Relaxed structures from a DFT study of Ni substituting for Al at the Σ5 (210)[001] symmetric tilt grain boundary in CsCl-type NiAl

They can include metastable forms and reference structures, such as a clean host or a free molecule. Learned potentials proposed many of the starting structures, and made any amorphous part.

A bicrystal and its third vector (Al87Ni89), relaxed in r2SCAN:
176
Lattice="5.7275 6.4036 0.0011 -5.7275 6.4036 0.0011 -0.0001 0.0048 28.8025" pbc="T T T"
Al -2.149 4.391 0.741
Al 0.714 4.392 0.743
Al 3.578 4.391 0.744
Al 0.715 10.795 0.743
Ni -3.58 6.17 1.605
Ni -0.718 6.17 1.605
Ni 2.145 6.172 1.604
Ni 5.012 6.172 1.603
Al 0.717 1.715 1.884
Al -2.149 8.118 1.887
Al 0.712 8.119 1.884
Al 3.578 8.118 1.883
Ni -0.718 3.607 2.632
Ni 2.146 3.608 2.635
Ni -0.717 10.012 2.635
Ni 2.147 10.01 2.633
Al -2.149 5.534 3.387
Al 0.713 5.534 3.387
Al 3.578 5.535 3.383
Al 0.716 11.938 3.387
Ni -0.716 1.112 3.916
Ni -3.58 7.514 3.922
Ni -0.718 7.514 3.921
Ni 2.145 7.515 3.917
Al -2.149 2.989 4.575
Al 0.716 2.989 4.576
Al -2.149 9.393 4.577
Al 0.713 9.393 4.576
Ni -3.58 4.887 5.266
Ni -0.718 4.887 5.266
Ni 2.146 4.89 5.261
Ni -0.717 11.294 5.261
Al -5.011 6.832 5.872
Al -2.149 6.83 5.875
Al 0.713 6.832 5.871
Al 3.578 6.834 5.869
Ni -0.716 2.336 6.48
Ni -3.58 8.738 6.486
Ni -0.719 8.738 6.485
Ni 2.145 8.74 6.481
Al -2.149 4.272 7.177
Al 0.718 4.273 7.173
Al 3.578 4.274 7.165
Al 0.711 10.677 7.173
Ni -3.585 6.211 7.817
Ni -0.714 6.211 7.817
Ni 2.147 6.218 7.808
Ni 5.009 6.218 7.807
Al 0.717 1.733 8.428
Al -2.149 8.128 8.433
Al 0.712 8.137 8.428
Al 3.578 8.145 8.426
Ni -0.704 3.676 9.093
Ni 2.158 3.668 9.082
Ni -0.729 10.071 9.081
Ni 2.133 10.08 9.094
Al -2.149 5.562 9.745
Al 3.578 5.576 9.731
Al 0.739 5.566 9.754
Al 0.69 11.97 9.754
Ni -0.714 1.098 10.351
Ni -3.586 7.467 10.366
Ni -0.712 7.467 10.365
Ni 2.143 7.501 10.352
Al -2.149 3.029 10.96
Al 0.736 3.017 10.961
Al -2.149 9.407 10.968
Al 0.693 9.42 10.961
Ni -3.617 4.895 11.683
Ni -0.682 4.895 11.682
Ni 2.213 4.89 11.713
Ni -0.784 11.293 11.713
Al -5.032 6.849 12.307
Al -2.149 6.822 12.294
Al 0.733 6.849 12.306
Al 3.578 6.882 12.253
Ni -0.706 2.393 12.787
Ni -3.57 8.748 12.768
Ni -0.728 8.748 12.767
Ni 2.134 8.797 12.788
Al -2.149 4.188 13.66
Al 0.813 4.193 13.667
Al 0.616 10.597 13.667
Ni 2.227 6.128 14.042
Ni 4.929 6.128 14.041
Ni -3.599 6.078 14.055
Ni -0.7 6.078 14.055
Ni -2.149 10.394 14.107
Al -0.708 2.028 15.131
Al -3.551 8.445 15.115
Al -0.748 8.445 15.114
Al 2.136 8.432 15.132
Ni -2.149 6.635 15.99
Ni -5.016 6.653 15.979
Ni 0.717 6.653 15.978
Ni 3.578 6.676 16.019
Al 2.173 4.696 16.213
Al -0.744 11.099 16.213
Al -3.591 4.693 16.267
Al -0.708 4.692 16.267
Ni -2.149 2.81 17.026
Ni 0.729 2.807 17.021
Ni -2.149 9.21 17.021
Ni 0.7 9.211 17.021
Al -0.708 0.889 17.776
Al -3.58 7.28 17.765
Al -0.719 7.281 17.764
Al 2.137 7.292 17.777
Ni -2.149 5.297 18.3
Ni 0.733 5.297 18.282
Ni 3.578 5.304 18.296
Ni 0.696 11.7 18.282
Al -0.71 3.428 18.959
Al 2.154 3.422 18.957
Al -0.725 9.826 18.957
Al 2.138 9.831 18.96
Ni 0.723 1.527 19.647
Ni 0.706 7.93 19.647
Ni 3.578 7.936 19.644
Ni -2.15 7.915 19.656
Al -3.586 5.981 20.245
Al -0.713 5.981 20.245
Al 2.148 5.988 20.249
Al 5.008 5.988 20.248
Ni -2.149 4.082 20.858
Ni 0.722 4.082 20.865
Ni 3.578 4.081 20.866
Ni 0.707 10.486 20.865
Al -0.716 2.146 21.55
Al -3.581 8.546 21.556
Al -0.719 8.546 21.555
Al 2.144 8.549 21.552
Ni -5.013 6.604 22.186
Ni -2.149 6.601 22.189
Ni 0.714 6.604 22.185
Ni 3.578 6.608 22.186
Al -3.583 4.682 22.808
Al -0.716 4.682 22.808
Al 2.148 4.685 22.814
Al -0.719 11.089 22.814
Ni -2.149 2.746 23.465
Ni 0.716 2.745 23.473
Ni 0.713 9.148 23.473
Ni -2.15 9.151 23.47
Al -0.718 0.843 24.114
Al -3.581 7.246 24.117
Al -0.718 7.246 24.115
Al 2.146 7.247 24.115
Ni -2.149 5.333 24.747
Ni 0.714 5.333 24.75
Ni 3.578 5.334 24.755
Ni 0.714 11.736 24.75
Al -0.718 3.4 25.344
Al 2.146 3.401 25.348
Al -0.718 9.805 25.348
Al 2.147 9.803 25.345
Ni 0.716 1.512 26.062
Ni -2.149 7.916 26.062
Ni 0.713 7.915 26.062
Ni 3.578 7.913 26.062
Al -3.58 5.971 26.68
Al -0.719 5.971 26.68
Al 2.145 5.971 26.685
Al 5.011 5.971 26.683
Ni -2.149 4.044 27.183
Ni 0.711 4.046 27.185
Ni 3.578 4.046 27.186
Ni 0.717 10.45 27.185
Al -0.717 2.227 28.053
Al -3.581 8.635 28.056
Al -0.718 8.635 28.055
Al 2.146 8.631 28.054
Ni -5.009 6.723 28.456
Ni -2.149 6.724 28.456
Ni 0.71 6.723 28.455
Ni 3.578 6.722 28.456

A bicrystal and its third vector (Al43Ni45), relaxed in r2SCAN:
88
Lattice="5.7275 0 -0.0001 2.8638 6.4036 0.0007 -0.0003 0.0032 28.7659" pbc="T T T"
Al 3.578 4.392 0.746
Al 6.442 4.389 0.746
Ni 5.013 6.171 1.608
Ni 7.872 6.171 1.608
Al 3.578 1.715 1.888
Al 6.442 1.713 1.889
Ni 2.147 3.607 2.636
Ni 5.01 3.607 2.636
Al 3.578 5.536 3.39
Al 6.442 5.534 3.392
Ni 2.148 1.111 3.924
Ni 5.009 1.111 3.924
Al 3.579 2.992 4.579
Al 6.442 2.992 4.58
Ni 5.01 4.893 5.269
Ni 7.875 4.892 5.269
Al 0.715 0.432 5.876
Al 3.578 0.431 5.879
Ni 2.148 2.339 6.487
Ni 5.009 2.339 6.487
Al 3.578 4.276 7.178
Al 6.442 4.279 7.175
Ni 5.006 6.217 7.826
Ni 7.878 6.217 7.827
Al 3.578 1.736 8.433
Al 6.442 1.74 8.427
Ni 2.146 3.678 9.09
Ni 5.01 3.678 9.09
Al 6.442 5.573 9.75
Al 3.578 5.559 9.782
Ni 2.131 1.084 10.351
Ni 5.025 1.084 10.351
Al 3.578 3.025 10.958
Al 6.441 3.02 10.969
Ni 5.053 4.883 11.725
Ni 7.831 4.883 11.723
Al 3.577 0.476 12.246
Al 0.714 0.433 12.322
Ni 2.146 2.374 12.756
Ni 5.009 2.373 12.755
Al 3.578 4.207 13.668
Ni 5.091 6.103 14.027
Ni 7.79 6.103 14.026
Ni 6.44 3.988 14.088
Al 2.123 2.044 15.086
Al 5.031 2.044 15.086
Ni 0.713 0.224 15.94
Ni 3.577 0.284 15.976
Al 2.122 4.687 16.183
Al 5.032 4.687 16.184
Ni 3.577 2.804 16.998
Ni 6.441 2.807 16.988
Al 2.131 0.881 17.738
Al 5.023 0.881 17.738
Ni 3.577 5.281 18.238
Ni 6.441 5.301 18.255
Al 2.141 3.42 18.924
Al 5.014 3.42 18.924
Ni 0.714 1.514 19.628
Ni 3.577 1.517 19.606
Al 5.008 5.977 20.209
Al 7.875 5.977 20.209
Ni 3.578 4.077 20.827
Ni 6.441 4.077 20.832
Al 2.149 2.139 21.519
Al 5.007 2.139 21.519
Ni 3.578 0.195 22.149
Ni 0.714 0.197 22.152
Al 2.146 4.679 22.776
Al 5.009 4.679 22.776
Ni 3.578 2.741 23.436
Ni 6.441 2.742 23.435
Al 2.148 0.838 24.08
Al 5.008 0.838 24.08
Ni 3.578 5.329 24.713
Ni 6.441 5.327 24.719
Al 2.146 3.395 25.313
Al 5.009 3.395 25.313
Ni 0.714 1.505 26.025
Ni 3.578 1.506 26.028
Al 5.01 5.965 26.649
Al 7.874 5.965 26.648
Ni 3.578 4.04 27.152
Ni 6.442 4.039 27.152
Al 2.145 2.223 28.02
Al 5.01 2.223 28.02
Ni 0.714 0.313 28.421
Ni 3.578 0.314 28.421
